Relaxed structures: P-4m2 Si3Ge(110) [diamond structure (100)] on R-3c LaAlO3(01-12)

1 cell of Si3Ge(110) on 1 of LaAlO3(01-12), with [1-10] along [01-1-1]; the film is strained by −2.4% and −2.7% in the plane and +2.3% along its normal. The learned potential PET-MAD placed the film on the substrate, for up to three pairs of terminations. DFT then relaxed up to 6 Å on each side of the interface, with the rest of the substrate held and the rest of the film rigid, and the same atoms of each slab alone.

The interface (Al10Ge9H4La10O30Si27), relaxed in r2SCAN+rVV10:
90
Lattice="5.3394 0 0 0 5.3496 0 0 0 60.48" pbc="T T F"
O 5.307 0.325 7.242
La 5.307 2.429 7.515
O 1.272 3.896 9.035
O 3.967 3.921 9.025
Al 5.299 5.266 9.035
O 1.316 1.389 9.276
O 3.975 1.41 9.278
Al 2.634 2.71 9.359
La 2.624 0.03 10.975
O 5.309 5.194 11.006
La 5.296 2.684 11.1
O 2.642 2.849 11.128
O 3.899 1.262 12.848
O 1.229 1.413 12.848
Al 5.309 0 12.954
Al 2.639 2.675 12.954
O 4.049 3.937 13.06
O 1.38 4.087 13.06
La 2.644 0 14.844
O 5.314 0.15 14.844
O 2.644 2.524 14.844
La 5.314 2.675 14.844
O 1.239 3.937 16.627
O 3.909 4.087 16.627
Al 5.319 0 16.733
Al 2.649 2.675 16.733
O 1.39 1.262 16.839
O 4.06 1.413 16.839
La 2.654 0 18.623
La 5.324 2.675 18.623
O 2.654 2.825 18.623
O 5.324 5.199 18.623
O 3.919 1.262 20.406
O 1.249 1.413 20.406
Al 5.329 0.001 20.517
Al 2.659 2.677 20.492
O 4.067 3.945 20.621
O 1.399 4.095 20.628
O 5.338 0.138 22.442
O 2.651 2.526 22.351
La 0.001 2.674 22.371
La 2.667 5.339 22.491
Al 2.677 2.666 24.134
O 1.309 3.949 24.236
O 3.993 3.979 24.186
Al 5.325 0.012 24.341
O 1.341 1.398 24.406
O 4.038 1.438 24.394
La 0.047 2.679 25.994
O 5.28 5.204 26.217
Si 4.868 5.293 27.81
Ge 2.993 3.73 28.332
Si 0.784 1.64 28.782
Si 1.897 5.268 29.919
Si 4.432 2.656 30.015
Si 3.176 1.257 31.402
Ge 0.485 4.007 31.383
Si 1.82 2.601 32.765
Si 4.519 5.343 32.81
Si 0.506 1.293 34.186
Ge 3.176 3.966 34.186
Si 4.511 2.592 35.585
Si 1.843 5.344 35.584
Si 3.176 1.293 36.985
Ge 0.506 3.966 36.984
Si 1.842 2.592 38.383
Si 4.513 5.344 38.382
Si 0.506 1.293 39.783
Ge 3.176 3.966 39.783
Si 4.511 2.592 41.182
Si 1.843 5.344 41.181
Si 3.176 1.293 42.582
Ge 0.506 3.966 42.581
Si 1.842 2.592 43.98
Si 4.513 5.344 43.979
Si 0.506 1.293 45.38
Ge 3.176 3.966 45.38
Si 4.519 2.603 46.782
Si 1.835 5.336 46.773
Si 3.166 1.294 48.16
Ge 0.508 3.98 48.187
Si 1.864 2.613 49.572
Si 4.483 5.342 49.572
Si 0.47 1.336 50.918
Ge 3.239 3.914 50.975
H 1.27 0.477 51.816
H 2.387 4.707 51.954
Si 4.584 2.625 52.368
H 0.107 3.493 53.214
H 3.732 1.786 53.254

The strained slab of P-4m2 Si3Ge(110) [diamond structure (100)] alone (Ge9H4Si27), relaxed in r2SCAN+rVV10:
40
Lattice="5.3394 0 0 0 5.3496 0 0 0 38.4" pbc="T T F"
Ge 3.176 3.976 6.778
Si 4.962 0.476 7.022
Si 1.261 1.984 6.955
Si 4.487 2.594 8.338
Si 1.858 5.339 8.344
Si 3.172 1.292 9.821
Ge 0.503 3.964 9.792
Si 1.844 2.612 11.207
Si 4.51 5.329 11.205
Si 0.509 1.296 12.604
Ge 3.179 3.97 12.603
Si 4.514 2.596 14.002
Si 1.846 5.348 14.001
Si 3.179 1.296 15.402
Ge 0.509 3.97 15.402
Si 1.845 2.596 16.801
Si 4.516 5.348 16.8
Si 0.509 1.296 18.201
Ge 3.179 3.97 18.2
Si 4.514 2.596 19.599
Si 1.846 5.348 19.598
Si 3.179 1.296 20.999
Ge 0.509 3.97 20.999
Si 1.845 2.596 22.398
Si 4.516 5.348 22.397
Si 0.509 1.296 23.797
Ge 3.179 3.97 23.797
Si 4.522 2.607 25.199
Si 1.838 5.34 25.19
Si 3.169 1.298 26.578
Ge 0.511 3.984 26.604
Si 1.867 2.617 27.989
Si 4.486 5.346 27.989
Si 0.473 1.34 29.335
Ge 3.242 3.918 29.392
H 1.273 0.481 30.234
H 2.39 4.711 30.371
Si 4.587 2.629 30.785
H 0.11 3.497 31.631
H 3.735 1.79 31.671
